Relaxed surfaces of Pr3InN (Pm-3m)

Miller indices refer to the conventional cell with roughly a = 5.0 Å. A slab's termination, or an adsorbate's site, needn't be the most stable one. Unless it was free, the lattice is the bulk crystal's, which may come from another functional.

A (100) slab with H added as an adsorbate (HIn2N2Pr6), relaxed in RPBE with the first 5 atoms held:
11
Lattice="5.1372 0 0 0 5.1372 0 0 0 23.2658" pbc="T T F"
Pr 2.569 2.569 6.641
In 0 0 6.876
Pr 2.569 0 9.099
Pr 0 2.569 9.099
N 2.569 2.569 9.099
In 0 0 11.735
Pr 2.568 2.569 11.67
Pr 2.568 0 14.252
Pr 0 2.569 14.252
N 2.567 2.57 14.276
H 0.001 5.136 15.043

A (100) slab with H added as an adsorbate (HIn2N2Pr6), relaxed in RPBE with the first 5 atoms held:
11
Lattice="5.1372 0 0 0 5.1372 0 0 0 23.2658" pbc="T T F"
Pr 2.569 0 6.464
Pr 0 2.569 6.464
N 2.569 2.569 6.615
In 0 0 9.099
Pr 2.569 2.569 9.099
Pr 2.569 0.007 11.666
Pr 0 2.575 11.657
N 2.569 2.575 11.763
In 0 0.006 13.959
H 0 2.594 14.035
Pr 2.569 2.577 14.201

A (100) slab with NH added as an adsorbate (HIn2N3Pr6), relaxed in RPBE with the first 5 atoms held:
12
Lattice="5.1372 0 0 0 5.1372 0 0 0 23.2658" pbc="T T F"
Pr 2.569 2.569 6.641
In 0 0 6.876
Pr 2.569 0 9.099
Pr 0 2.569 9.099
N 2.569 2.569 9.099
In 0.001 0.002 11.661
Pr 2.57 2.568 11.772
N 2.569 2.576 14.214
Pr 0.002 2.571 14.51
Pr 2.57 5.136 14.51
N 0.004 5.135 15.3
H 5.119 5.111 16.344
